Relaxed surfaces of AuHf11Zn12O36 (P1)

Miller indices refer to the conventional cell with roughly a = 9.2 Å, b = 9.2 Å, c = 10.0 Å, alpha = 81.2°, beta = 107.6°, gamma = 120.0°. A slab's termination, or an adsorbate's site, needn't be the most stable one. Unless it was free, the lattice is the bulk crystal's, which may come from another functional.

A (1-21) slab (3 Au, 33 Hf, 108 O and 36 Zn atoms, net moment 1 μB), relaxed in r2SCAN with the first 60 atoms held:
180
Lattice="12.5576 0 0 5.6983 14.3462 0 0 0 25.1283" pbc="T T F"
O 6.032 13.685 11.343
O 5.443 1.702 11.385
O 8.479 1.896 11.379
O 10.594 4.137 11.381
O 13.667 4.266 11.365
O 3.215 6.48 11.373
O 6.215 6.668 11.374
O 8.275 8.872 11.381
O 11.333 9.02 11.417
O 13.437 11.22 11.378
O 16.516 11.471 11.376
O 9.079 13.844 11.367
Zn 10.942 2.184 11.603
Zn 7.189 3.372 11.647
Zn 3.478 4.528 11.624
Zn 12.308 5.727 11.639
Zn 8.653 6.958 11.633
Zn 6.306 11.745 11.596
Zn 15.213 12.932 11.626
Zn 2.017 0.923 11.671
Zn 4.882 8.122 11.652
Zn 13.753 9.258 11.659
Zn 9.996 10.481 11.736
Zn 11.446 14.101 11.658
O 13.253 7.212 12.511
O 10.274 0.106 12.622
O 12.573 1.838 12.642
O 2.854 2.467 12.634
O 8.017 4.907 12.619
O 10.329 6.636 12.635
O 15.461 8.983 12.635
O 5.683 9.661 12.622
O 7.951 11.415 12.629
O 10.839 12.068 12.631
O 13.147 13.764 12.64
O 5.157 4.207 12.65
Hf 8.486 1.055 13.318
Hf 4.777 2.228 13.316
Hf 13.641 3.449 13.324
Hf 9.929 4.634 13.333
Hf 6.218 5.824 13.335
Hf 15.095 6.993 13.34
Au 11.395 8.23 13.291
Hf 7.592 9.419 13.327
Hf 16.476 10.609 13.325
Hf 12.755 11.806 13.299
Hf 9.034 12.999 13.309
Hf 17.878 14.223 13.331
O 4.699 0.239 13.728
O 6.879 2.275 13.707
O 9.831 2.647 13.745
O 12.024 4.664 13.71
O 4.626 7.05 13.741
O 9.656 9.608 13.683
O 14.845 11.799 13.724
O 5.251 12.219 13.749
O 7.433 14.236 13.709
O 2.447 5.001 13.785
O 7.554 7.42 13.758
O 12.651 9.76 13.759
O 12.759 0.835 7.632
O 2.239 3.199 7.601
O 5.382 3.239 7.631
O 7.395 5.622 7.633
O 10.499 5.665 7.611
O 12.525 8.02 7.6
O 15.655 8.047 7.622
O 5.056 10.416 7.619
O 10.241 12.762 7.632
O 9.652 0.828 7.654
O 8.179 10.542 7.671
O 13.384 12.84 7.651
Zn 12.383 6.089 7.843
Zn 4.988 8.485 7.848
Zn 11.787 13.928 7.85
Zn 2.166 1.274 7.902
Zn 7.261 3.702 7.9
Zn 3.817 4.353 7.859
Zn 8.923 6.806 7.879
Zn 14.098 9.186 7.902
Zn 10.107 10.831 7.92
Zn 6.564 11.627 7.911
Zn 15.313 13.254 7.944
Zn 11.168 1.982 7.956
O 14.079 5.614 8.748
O 9.645 8.433 8.737
O 17.116 12.821 8.749
O 3.842 0.805 8.788
O 6.771 1.189 8.776
O 8.963 3.206 8.806
O 11.913 3.594 8.787
O 4.49 5.973 8.772
O 6.666 8.015 8.759
O 11.81 10.387 8.839
O 14.806 10.825 8.776
O 7.312 13.264 8.778
Hf 13.874 3.654 9.346
Au 0.026 0.006 9.432
Hf 8.677 1.191 9.385
Hf 5.064 2.321 9.423
Hf 10.19 4.744 9.384
Hf 6.452 5.993 9.399
Hf 15.362 7.106 9.388
Hf 11.621 8.356 9.361
Hf 7.911 9.517 9.4
Hf 16.752 10.737 9.42
Hf 13.068 11.896 9.412
Hf 9.363 13.13 9.418
O 13.745 8.336 9.935
O 10.964 1.135 9.981
O 1.248 1.535 9.961
O 3.42 3.504 9.96
O 6.385 3.986 9.982
O 8.605 5.958 9.97
O 11.533 6.374 9.963
O 4.101 8.771 9.983
O 6.309 10.72 9.965
O 9.25 11.148 10.036
O 11.445 13.107 9.982
O 14.401 13.544 9.996
O 4.545 3.056 15.105
O 11.695 0.628 15.235
O 1.372 2.594 15.25
O 9.423 5.399 15.246
O 11.616 7.347 15.2
O 14.558 7.766 15.227
O 12.255 12.577 15.239
O 8.757 0.18 15.25
O 6.523 5.059 15.285
O 4.192 9.732 15.252
O 7.095 10.199 15.256
O 9.31 12.197 15.269
Zn 2.067 0.765 15.435
Zn 3.466 4.554 15.438
Zn 10.02 10.318 15.397
Zn 10.605 2.29 15.489
Zn 6.706 3.039 15.54
Zn 12.204 5.45 15.495
Zn 8.344 7.053 15.479
Zn 4.825 7.844 15.509
Zn 13.416 9.39 15.53
Zn 6.036 11.867 15.497
Zn 15.078 12.64 15.478
Zn 11.133 14.247 15.49
O 3.571 0.427 16.641
O 8.661 2.8 16.573
O 11.432 3.701 16.558
O 4.013 6.098 16.561
O 6.436 7.586 16.637
O 9.136 8.511 16.558
O 11.556 9.996 16.557
O 14.28 10.877 16.559
O 16.719 12.371 16.573
O 6.867 13.303 16.58
O 6.258 1.255 16.678
O 13.762 5.225 16.702
Hf 11.135 7.917 17.013
Hf 8.327 0.766 17.079
Hf 13.547 3.164 17.097
Hf 9.538 4.669 17.063
Hf 6.037 5.51 17.13
Hf 14.688 7.07 17.054
Hf 7.271 9.498 17.077
Hf 16.293 10.293 17.075
Hf 12.419 11.895 17.07
Hf 8.872 12.704 17.117
Hf 17.572 14.301 17.075
Au 4.51 2.091 17.391
O 2.827 3.06 17.721
O 13.015 7.936 17.66
O 10.17 0.672 17.765
O 12.939 1.425 17.818
O 5.532 3.733 17.766
O 7.887 5.433 17.823
O 10.677 6.159 17.75
O 15.805 8.539 17.803
O 5.583 10.237 17.773
O 8.358 10.962 17.845
O 10.731 12.611 17.774
O 13.549 13.33 17.795

A (111) slab (3 Au, 33 Hf, 108 O and 36 Zn atoms, net moment 1 μB), relaxed in r2SCAN with the first 60 atoms held:
180
Lattice="12.4487 0 0 5.7395 14.3298 0 0 0 25.3367" pbc="T T F"
O 4.984 0.383 11.447
O 7.166 2.393 11.434
O 10.104 2.785 11.433
O 4.924 7.173 11.41
O 7.874 7.553 11.381
O 10.046 9.563 11.447
O 7.743 14.311 11.436
O 12.283 4.779 11.465
O 2.756 5.151 11.454
O 12.979 9.935 11.479
O 15.153 11.976 11.455
O 5.651 12.364 11.466
Hf 8.757 1.205 11.837
Hf 6.514 5.956 11.832
Hf 7.967 9.532 11.849
Au 0.026 0.008 11.912
Hf 5.078 2.385 11.882
Hf 1.438 3.563 11.857
Hf 10.2 4.784 11.877
Hf 15.307 7.162 11.859
Hf 11.612 8.345 11.92
Hf 16.73 10.749 11.879
Hf 13.062 11.934 11.868
Hf 9.395 13.112 11.87
O 12.781 1.916 12.545
O 8.274 4.975 12.533
O 15.689 9.138 12.549
O 6.059 9.803 12.546
O 11.145 12.15 12.548
O 13.45 13.921 12.54
O 10.564 0.226 12.56
O 3.162 2.556 12.573
O 5.464 4.36 12.562
O 10.541 6.744 12.601
O 13.402 7.384 12.603
O 8.357 11.506 12.558
Zn 15.499 13.045 13.545
Zn 2.332 1.051 13.608
Zn 11.101 2.266 13.559
Zn 7.498 3.52 13.605
Zn 3.832 4.708 13.607
Zn 12.592 5.858 13.582
Zn 8.802 7.06 13.56
Zn 5.293 8.294 13.603
Zn 14 9.451 13.563
Zn 10.324 10.651 13.566
Zn 6.669 11.833 13.567
Zn 11.782 14.261 13.57
O 6.65 6.912 13.7
O 5.8 1.894 13.839
O 8.825 2.03 13.817
O 10.871 4.237 13.833
O 13.901 4.382 13.826
O 3.549 6.646 13.818
O 8.65 9.045 13.819
O 13.755 11.409 13.806
O 16.802 11.583 13.837
O 9.461 13.969 13.827
O 11.67 9.209 13.863
O 6.525 13.753 13.956
O 10.371 0.758 7.201
O 0.756 1.574 7.259
O 3.087 3.244 7.42
O 5.887 3.896 7.401
O 8.202 5.607 7.383
O 10.999 6.383 7.382
O 3.677 8.651 7.415
O 5.874 10.424 7.402
O 8.666 11.107 7.354
O 11.078 12.756 7.417
O 13.818 13.457 7.36
O 13.243 7.999 7.457
Au 11.318 8.274 7.791
Hf 12.074 0.107 7.943
Hf 8.6 0.878 8.047
Hf 4.736 2.465 8.129
Hf 13.675 3.284 8.112
Hf 9.925 4.925 8.062
Hf 6.373 5.672 8.095
Hf 14.925 7.226 8.069
Hf 7.53 9.652 8.064
Hf 12.782 11.98 8.127
Hf 9.248 12.823 8.086
Hf 16.453 10.452 8.16
O 11.707 3.879 8.542
O 9.424 8.628 8.51
O 11.763 10.119 8.53
O 14.45 10.803 8.518
O 3.902 0.563 8.623
O 6.605 1.463 8.603
O 9.046 2.954 8.567
O 14.118 5.324 8.634
O 4.35 6.21 8.569
O 6.735 7.74 8.568
O 16.993 12.514 8.647
O 7.225 13.459 8.568
Zn 5.075 7.998 9.637
Zn 13.434 9.286 9.639
Zn 5.77 0.015 9.685
Zn 2.189 0.789 9.662
O 11.84 0.841 9.697
Zn 10.848 2.484 9.662
Zn 7.429 3.217 9.669
Zn 3.515 4.823 9.682
Zn 12.513 5.81 9.738
Zn 8.763 7.231 9.682
Zn 10.21 10.349 9.687
Zn 6.419 12.041 9.692
O 9.033 0.393 9.921
O 1.668 2.685 9.939
O 6.812 5.097 9.929
O 9.762 5.551 9.931
O 14.904 7.868 9.926
O 7.47 10.328 9.924
O 9.64 12.269 9.937
O 12.571 12.689 9.948
O 4.599 3.157 9.965
O 4.551 9.908 9.966
Zn 15.777 13.081 10.02
O 12.086 7.61 10.134
O 11.153 1.287 15.248
O 3.809 3.717 15.25
O 6.71 4.212 15.216
O 14.003 8.467 15.242
O 4.468 8.904 15.224
O 6.668 10.833 15.24
O 9.563 11.289 15.236
O 11.777 13.245 15.234
O 14.703 13.666 15.211
O 1.596 1.739 15.283
O 8.847 6.089 15.253
O 11.781 6.493 15.256
Au 6.879 6.166 15.735
Hf 9.042 1.314 15.806
Hf 5.342 2.439 15.832
Hf 1.705 3.735 15.827
Hf 10.546 4.812 15.842
Hf 3.118 7.287 15.763
Hf 11.885 8.527 15.818
Hf 8.286 9.677 15.788
Hf 4.555 10.886 15.836
Hf 13.375 12.012 15.791
Hf 9.662 13.28 15.814
Hf 0.269 0.106 15.913
O 4.12 0.978 16.448
O 7.078 1.374 16.41
O 9.234 3.366 16.42
O 14.37 5.758 16.417
O 4.971 6.257 16.447
O 7.046 8.061 16.399
O 9.94 8.519 16.425
O 7.702 13.281 16.443
O 12.183 3.739 16.488
O 12.113 10.535 16.454
O 15.053 10.886 16.452
O 17.245 12.89 16.522
Zn 7.535 3.804 17.244
Zn 4.187 4.607 17.296
Zn 12.672 6.241 17.346
Zn 9.238 6.948 17.318
Zn 5.319 8.499 17.305
Zn 12.121 14.085 17.324
Zn 2.469 1.489 17.399
Zn 11.462 2.155 17.414
Zn 14.338 9.302 17.378
Zn 10.453 11.012 17.385
Zn 6.987 11.671 17.351
Zn 15.55 13.376 17.376
O 7.6 5.779 17.545
O 9.935 0.986 17.604
O 2.638 3.412 17.598
O 5.684 3.405 17.574
O 10.755 5.787 17.614
O 3.427 8.125 17.584
O 12.791 8.151 17.61
O 5.494 10.428 17.58
O 8.568 10.556 17.598
O 10.564 12.94 17.597
O 13.675 12.961 17.576
O 0.592 1.038 17.674

A (-212) slab (3 Au, 33 Hf, 108 O and 36 Zn atoms, net moment 1 μB), relaxed in r2SCAN with the first 60 atoms held:
180
Lattice="11.3652 0 0 -0.1566 15.8505 0 0 0 25.1452" pbc="T T F"
O 4.648 8.78 11.343
O 4.681 3.509 11.385
O 10.354 3.522 11.376
O 1.849 4.417 11.397
O 7.521 4.444 11.41
O 10.317 8.797 11.431
O 1.792 9.712 11.432
O 4.627 14.046 11.398
O 10.301 14.097 11.417
O 1.925 14.986 11.393
O 7.428 15.003 11.424
O 7.5 9.707 11.451
Hf 5.663 0.007 11.821
Hf 2.803 2.644 11.8
Hf 8.45 2.662 11.808
Hf 5.611 5.28 11.814
Hf 11.302 5.275 11.83
Hf 2.754 7.947 11.811
Hf 8.43 7.909 11.821
Hf 5.562 10.547 11.815
Hf 11.239 10.587 11.806
Hf 2.718 13.159 11.8
Hf 8.349 13.222 11.833
Au -0.116 15.84 11.84
O 4.028 1.043 12.513
O 1.117 1.603 12.455
O 6.813 1.647 12.498
O 3.958 6.315 12.47
O 9.663 6.317 12.513
O 1.129 6.902 12.494
O 6.798 6.901 12.525
O 3.925 11.562 12.518
O 9.597 11.615 12.515
O 1.062 12.196 12.502
O 6.73 12.201 12.495
O 9.645 1.145 12.641
Zn 2.478 15.809 13.437
Zn 8.363 0 13.54
Zn 5.438 2.634 13.522
Zn 11.042 2.579 13.454
Zn 2.593 5.283 13.483
Zn 8.272 5.328 13.517
Zn 5.429 7.907 13.529
Zn 11.069 7.925 13.483
Zn 8.238 10.545 13.533
Zn 2.505 10.554 13.489
Zn 5.322 13.203 13.486
Zn 10.985 13.192 13.458
O 3.117 8.676 13.75
O 0.179 15.089 13.706
O 3.156 3.39 13.756
O 8.807 3.449 13.771
O 0.31 4.466 13.751
O 5.976 4.532 13.778
O 8.816 8.671 13.802
O 0.268 9.818 13.756
O 5.933 9.794 13.767
O 3.087 13.946 13.759
O 8.732 13.972 13.774
O 5.881 15.096 13.772
O 1.339 1.051 7.349
O 7.013 1.092 7.307
O 1.32 6.38 7.346
O 6.936 6.371 7.292
O 1.188 11.676 7.308
O 6.885 11.668 7.319
O 9.717 12.131 7.317
O 4.167 1.602 7.381
O 9.864 1.573 7.402
O 4.082 6.915 7.421
O 9.789 6.881 7.412
O 4.074 12.131 7.351
Au 2.425 7.953 7.744
Hf 5.314 5.505 8.021
Hf 10.945 10.788 8.028
Hf 5.401 0.232 8.053
Hf 11.089 0.202 8.108
Hf 2.507 2.462 8.07
Hf 8.222 2.45 8.062
Hf 11.081 5.531 8.051
Hf 8.124 7.722 8.086
Hf 5.308 10.744 8.052
Hf 2.451 12.976 8.051
Hf 8.113 12.999 8.077
O 0.906 3.791 8.518
O 6.612 3.817 8.532
O 0.856 9.086 8.496
O 3.655 9.431 8.461
O 3.708 14.671 8.539
O 3.764 4.129 8.564
O 9.45 4.141 8.558
O 6.552 9.095 8.559
O 9.4 9.411 8.591
O 0.878 14.388 8.595
O 6.556 14.403 8.578
O 9.385 14.663 8.583
Zn 5.253 2.878 9.63
Zn 8.073 5.064 9.647
Zn 4.784 7.964 9.554
Zn 2.32 10.276 9.649
Zn 5.198 13.424 9.648
Zn 2.333 15.629 9.638
Zn 10.967 2.867 9.668
Zn 2.5 5.234 9.686
Zn 10.94 8.13 9.671
Zn 7.996 10.316 9.67
Zn 10.939 13.45 9.722
Zn 8.04 15.626 9.689
O 5.533 0.911 9.887
O 11.207 0.902 9.93
O 2.684 1.747 9.886
O 8.352 1.74 9.892
O 5.565 6.109 9.865
O 11.208 6.19 9.898
O 8.321 7.023 9.914
O 5.438 11.456 9.88
O 11.124 11.47 9.871
O 2.585 12.26 9.875
O 8.264 12.294 9.901
O 2.863 7.052 10.033
O 2.167 0.882 15.116
O 2.082 6.188 15.147
O 7.756 11.468 15.146
O 10.589 12.295 15.147
O 7.851 0.905 15.178
O 5 1.737 15.188
O 10.684 1.743 15.195
O 7.859 6.24 15.173
O 4.984 7.036 15.182
O 10.614 7.069 15.191
O 2.078 11.452 15.157
O 4.907 12.302 15.16
Hf 3.084 2.645 15.737
Hf 8.759 2.69 15.748
Au 8.841 7.942 15.717
Hf 3.05 7.966 15.726
Hf 0.211 10.552 15.722
Hf 5.845 10.576 15.7
Hf 2.979 13.254 15.744
Hf 0.258 5.16 15.76
Hf 5.839 5.231 15.768
Hf 8.66 13.232 15.772
Hf 0.125 15.842 15.753
Hf 5.802 15.8 15.752
O 1.288 8.815 16.35
O 1.182 14.082 16.288
O 1.298 3.496 16.383
O 6.987 3.536 16.358
O 4.094 4.424 16.355
O 9.815 4.44 16.356
O 7.141 8.857 16.42
O 9.792 9.602 16.364
O 4.129 9.683 16.358
O 6.885 14.07 16.383
O 4.025 14.98 16.373
O 9.73 14.962 16.391
Zn 8.424 5.554 17.192
Zn -0.035 7.663 17.231
Zn 5.68 7.681 17.209
Zn 8.366 10.726 17.222
Zn 11.227 12.925 17.225
Zn 2.858 0.264 17.269
Zn 8.53 0.272 17.256
Zn 5.671 2.351 17.259
Zn 11.321 2.354 17.288
Zn 2.788 5.592 17.287
Zn 2.76 10.818 17.252
Zn 5.556 12.923 17.287
O 0.954 0.683 17.51
O 6.63 0.682 17.522
O 3.765 1.965 17.518
O 9.439 1.979 17.532
O 0.877 5.97 17.518
O 6.555 5.971 17.504
O 3.755 7.252 17.496
O 9.364 7.273 17.518
O 6.487 11.226 17.503
O 0.85 11.261 17.499
O 9.346 12.415 17.488
O 3.661 12.524 17.51

A (011) slab (2 Au, 22 Hf, 72 O and 24 Zn atoms, net moment 2 μB), relaxed in r2SCAN with the first 44 atoms held:
120
Lattice="9.1602 0 0 1.5565 12.351 0 0 0 26.8491" pbc="T T F"
Hf 4.57 1.669 11.121
Zn 9.179 5.75 11.119
Zn 7.618 2.126 11.612
O 6.186 9.249 11.585
O 8.998 9.206 11.669
Hf 4.588 10.499 11.667
O 9.097 12.318 11.675
O 3.11 9.096 11.807
O 5.941 12.121 11.866
O 3.135 12.063 11.983
Hf 3.061 6.995 12.163
Zn 7.647 11.133 12.177
O 3.149 2.242 12.604
Zn 6.124 7.554 12.635
O 5.928 2.186 12.694
Hf 1.546 3.489 12.668
O 9.24 2.01 12.787
O 6.177 5.199 12.804
O 2.916 5.08 12.87
O 9.257 5.011 12.969
Au 0.011 0.025 13.23
Zn 4.589 4.043 13.151
O 1.612 7.568 13.619
Zn 3.072 0.55 13.656
O 4.439 7.519 13.691
Hf 9.156 8.826 13.673
O 7.721 7.404 13.816
O 4.678 10.56 13.794
O 1.407 10.47 13.908
O 7.736 10.363 13.982
Hf 7.657 5.308 14.218
Zn 3.08 9.449 14.154
O 7.766 0.511 14.617
Hf 6.134 1.83 14.698
Zn 1.534 5.897 14.696
O 1.496 0.604 14.828
O 1.615 3.547 14.804
O 4.678 0.398 14.863
O 7.557 3.389 14.916
O 4.704 3.34 15.012
Zn 9.242 2.341 15.208
Hf 6.143 10.661 15.237
O 6.221 5.877 15.676
Hf 4.612 7.139 15.697
O 3.497 12.036 7.214
O 5.899 12.011 7.324
O 7.083 0.299 7.542
Zn 6.417 2.068 7.59
O 4.588 2.625 7.554
O 7.808 3.352 7.652
Hf 3.045 1.339 7.768
O 1.662 2.723 7.821
Zn 7.529 5.214 7.917
O 2.931 8.496 8.153
Hf 3.047 10.472 8.311
O 9.366 5.483 8.419
O 3.256 5.863 8.382
Zn 4.21 4.248 8.532
Zn 6.186 10.565 8.487
O 5.888 5.565 8.668
Hf 1.609 6.91 8.706
O 6.174 8.59 8.652
Zn 4.706 7.269 8.832
Hf 9.357 3.333 8.99
O 9.393 8.405 9.058
Hf 9.035 12.242 9.354
O 1.583 10.966 9.493
O 4.436 10.679 9.641
O 3.091 1.207 9.742
O 8.942 1.441 9.723
O 7.708 10.729 9.717
O 6.199 1.312 10.023
Hf 7.648 8.644 10.04
Zn 1.361 0.786 10.444
O 4.677 3.692 10.549
O 7.717 3.914 10.531
O 1.227 3.837 10.714
Hf 6.117 5.126 10.695
O 1.653 6.82 10.695
Zn 1.437 9.351 10.657
O 7.53 6.755 10.837
O 4.679 6.73 10.951
Zn 9.256 11.099 15.62
O 3.095 5.737 15.849
O 9.032 5.78 15.817
O 6.015 8.724 15.788
O 9.259 8.775 15.818
Zn 7.636 7.686 16.05
O 3.037 8.593 15.962
Hf 3.209 3.677 16.248
O 6.227 1.775 16.713
O 7.618 11.138 16.721
O 1.648 10.936 16.796
O 4.773 11.135 16.797
Hf 3.115 12.278 16.788
O 2.913 1.728 16.868
O 9.131 1.507 17.048
Zn 4.525 0.8 17.302
Hf 1.541 8.822 17.385
Zn 6.227 4.889 17.57
Hf 9.252 5.3 17.719
O 4.378 4.447 17.798
O 4.667 7.449 17.83
O 1.599 3.968 17.904
Zn 3.293 6.065 18.092
O 1.458 6.804 18.07
Zn 4.557 9.503 18.134
Hf 7.459 1.699 18.184
O 7.805 3.703 18.264
O 7.581 6.279 18.25
Zn 1.552 2.181 18.411
O 9.065 9.41 18.633
Au 7.006 8.129 18.692
Hf 7.818 11.054 18.677
O 1.66 0.349 18.808
O 2.752 9.612 18.833
O 5.61 0.621 18.866
O 6.207 9.934 19.171
Zn 1.941 11.276 19.233
O 9.498 12.25 19.223

A (101) slab (2 Au, 22 Hf, 72 O and 24 Zn atoms, net moment 2 μB), relaxed in r2SCAN with the first 49 atoms held:
120
Lattice="9.131 0 0 3.0366 14.1825 0 0 0 25.7009" pbc="T T F"
O 7.466 1.629 10.951
O 4.632 1.71 11.02
O 7.604 8.57 11.026
O 4.389 8.718 10.961
O 10.718 8.793 11.035
Zn 9.137 2.656 11.117
Zn 7.603 6.299 11.102
Zn 6.066 9.791 11.074
Zn 4.551 13.273 11.123
O 3.118 6.393 12.038
O 11.971 13.385 12.03
O 9.189 13.489 12.026
O 5.905 6.434 12.136
O 6.141 13.651 12.213
Hf 3.039 1.582 12.265
Hf 1.516 5.147 12.296
O 9.194 6.576 12.258
Hf 9.15 8.717 12.337
Hf 7.609 12.223 12.304
O 3.1 10.532 12.628
O 6.153 3.42 12.651
O 2.895 3.575 12.717
O 9.225 3.647 12.82
Zn 3.047 8.209 12.846
O 9.021 10.712 12.756
O 6.161 10.764 12.835
Zn 10.7 11.818 12.805
Zn 6.107 1.071 12.894
Zn 4.577 4.628 12.855
O 1.589 1.217 13.85
O 4.391 1.302 13.908
O 7.706 8.343 13.876
O 10.52 8.408 13.935
O 7.694 1.405 14.029
O 4.625 8.545 14.016
Hf 7.623 3.561 14.085
Hf 6.081 7.098 14.073
Hf 4.537 10.645 14.08
Au 3.04 14.166 14.134
O 1.566 5.418 14.401
O 7.665 12.529 14.421
O 7.464 5.541 14.508
O 4.4 12.698 14.499
Zn 1.487 3.026 14.638
O 4.639 5.63 14.56
Zn 9.133 6.625 14.628
O 10.746 12.78 14.565
Zn 6.089 13.75 14.615
Zn 7.595 10.164 14.659
O 5.801 10.475 7.698
O 9.286 2.719 8.024
O 9.511 6.253 8.098
Zn 4.807 8.922 8.18
Zn 7.596 1.55 8.349
O 5.725 13.877 8.376
O 9.291 9.047 8.546
O 3.07 2.525 8.561
O 6.101 2.621 8.606
O 3.012 9.27 8.644
Zn 1.66 7.704 8.688
Hf 1.511 1.273 8.75
Hf 9.058 4.58 8.817
Au 7.572 8.08 8.798
Hf 6.058 11.95 8.837
Zn 4.617 1.251 8.94
O 5.68 7.327 8.885
O 8.846 0.188 8.956
O 3.02 6.291 9.134
O 8.983 14.025 9.056
Zn 3.107 4.336 9.21
Zn 9.148 10.572 9.598
O 7.546 4.652 10.094
O 4.591 11.609 10.102
O 7.438 11.418 10.221
O 10.633 11.657 10.199
O 1.195 4.272 10.313
Hf 10.415 13.732 10.359
O 4.639 4.606 10.454
Hf 4.476 6.695 10.467
Hf 2.94 10.134 10.47
Hf 6.039 3.174 10.571
O 1.549 1.347 10.749
O 6.251 3.049 15.574
O 3.115 3.335 15.629
O 3.194 10.166 15.606
O 9.264 10.485 15.627
O 9.021 3.423 15.661
O 5.963 10.58 15.672
Hf 4.6 1.909 15.898
Hf 3.121 5.486 15.894
Hf 10.69 9.005 15.953
O 9.15 0.508 16.056
O 6.047 7.508 16.19
Hf 9.359 12.538 16.181
O 5.889 0.344 16.31
O 3.011 0.555 16.297
O 2.92 7.426 16.294
O 9.09 7.602 16.308
Zn 7.451 1.436 16.547
Zn 4.433 8.603 16.614
Hf 1.488 0.33 17.409
Hf 7.537 7.374 17.414
O 10.837 12.4 17.421
O 1.758 4.879 17.482
O 4.52 4.961 17.457
Zn 6.121 3.909 17.612
Hf 9.137 3.863 17.571
Hf 6.084 11.019 17.598
O 7.955 11.864 17.624
Zn 2.92 10.989 17.675
O 4.585 2.519 17.904
Zn 2.972 3.459 17.94
O 7.814 5.425 17.929
O 10.635 9.535 17.912
O 7.589 2.659 18.019
O 5.01 12.694 18.014
O 4.493 9.903 18.057
Zn 8.966 10.289 18.086
O 1.332 2.196 18.169
O 7.31 9.21 18.224

A (010) slab (2 Au, 22 Hf, 72 O and 24 Zn atoms, net moment 1.4 μB), relaxed in r2SCAN with the first 52 atoms held:
120
Lattice="9.1602 0 0 -2.978 9.5367 0 0 0 30.2664" pbc="T T F"
O 3.149 1.34 11.925
O 6.221 6.1 11.949
O 5.928 1.355 12.03
O -0.143 6.155 12.035
O 0.08 1.28 12.215
O 3.142 6.083 12.171
O 4.563 8.536 12.672
O 1.615 3.753 12.774
O 1.406 8.507 12.945
O 7.557 3.703 12.962
O 4.704 3.727 13.067
O -1.4 8.538 13.072
Au 0.011 0.041 13.827
Zn 3.072 0.718 13.818
Hf 6.134 2.368 13.795
Hf 3.085 4.749 13.81
Zn 6.148 5.547 13.836
Hf 0.053 7.136 13.833
Zn 3.112 7.949 13.818
Zn 0.082 3.087 13.859
O 7.766 1.304 14.58
O 1.652 6.124 14.573
O 1.496 1.51 14.682
O 4.464 6.145 14.664
O 4.678 1.375 14.841
O -1.425 6.149 14.841
O 6.236 3.736 15.427
O 0.144 8.548 15.425
O 2.963 3.78 15.621
O 6.033 8.552 15.57
O 0.144 3.772 15.723
O 3.202 8.517 15.696
Hf 4.622 7.14 16.445
Zn -1.455 7.926 16.415
Hf 4.587 0.014 16.468
Zn 7.671 0.699 16.476
Hf 1.587 2.397 16.508
Zn 4.645 3.142 16.46
Hf -1.473 4.766 16.462
Zn 1.589 5.498 16.465
O 6.237 6.141 17.211
O 3.178 1.371 17.277
O 5.99 1.382 17.325
O -0.095 6.149 17.298
O 0.098 1.389 17.471
O 3.186 6.141 17.467
O 1.642 3.8 18.106
O 4.73 8.558 18.053
O 7.542 3.752 18.233
O 1.475 8.508 18.22
O -1.376 8.512 18.294
O 4.722 3.762 18.353
O 1.699 3.79 7.525
O 4.752 8.677 7.518
O 7.429 3.751 7.818
O 1.317 8.541 7.807
O 4.775 3.74 7.903
O -1.327 8.518 7.902
Zn 0.058 3.649 8.332
Zn 3.112 8.443 8.291
Zn 3.052 0.521 8.495
Zn 6.159 5.267 8.499
Hf 3.078 4.573 8.599
Hf 6.159 9.374 8.621
Hf 6.188 2.478 8.749
Hf 0.078 7.255 8.738
O 1.427 1.32 9.326
O 1.627 6.021 9.263
O 4.513 6.083 9.275
O 7.727 1.281 9.35
O 4.635 1.252 9.466
O -1.443 6.014 9.478
O 2.935 3.646 10.338
O 6.171 3.638 10.346
O 0.079 8.399 10.344
O 6.005 8.406 10.33
O 0.127 3.732 10.424
O 3.181 8.465 10.37
Hf 1.496 2.295 11.094
Hf 4.554 7.025 11.053
Zn 7.614 0.59 11.226
Hf -1.469 4.737 11.214
Zn 1.535 5.43 11.18
Hf 1.618 9.498 11.173
Zn 4.524 2.983 11.277
Zn -1.58 7.785 11.295
Zn 6.085 5.383 18.994
Zn 3.09 0.665 19.135
Hf 6.168 2.359 19.096
Zn 0.04 3.088 19.109
Hf 0.108 7.149 19.059
Zn 3.131 7.923 19.146
Hf 3.063 4.715 19.237
Hf 6.178 9.474 19.16
O 1.394 1.332 19.915
O 7.779 1.351 19.853
O 4.623 1.491 19.892
O -1.415 6.032 19.927
O 4.507 6.113 19.928
O 1.711 6.194 19.884
O 0.117 8.47 20.754
O 6.232 3.638 20.868
O 0.149 3.7 21.016
O 2.986 3.688 20.967
O 6.084 8.508 20.95
O 3.26 8.511 21.058
Hf -1.421 4.894 21.543
Zn 4.601 2.69 21.59
Hf 1.518 2.212 21.668
Hf 4.665 6.986 21.693
Zn 7.623 0.979 21.823
Zn -1.434 7.718 21.787
Au 1.605 9.447 21.796
Zn 1.593 6.221 22.009
O 3.199 1.265 22.363
O 6.346 6.177 22.397
O 5.843 1.235 22.502
O -0.202 6.238 22.455
O 0.074 1.418 22.653
O 3.261 6.232 22.74
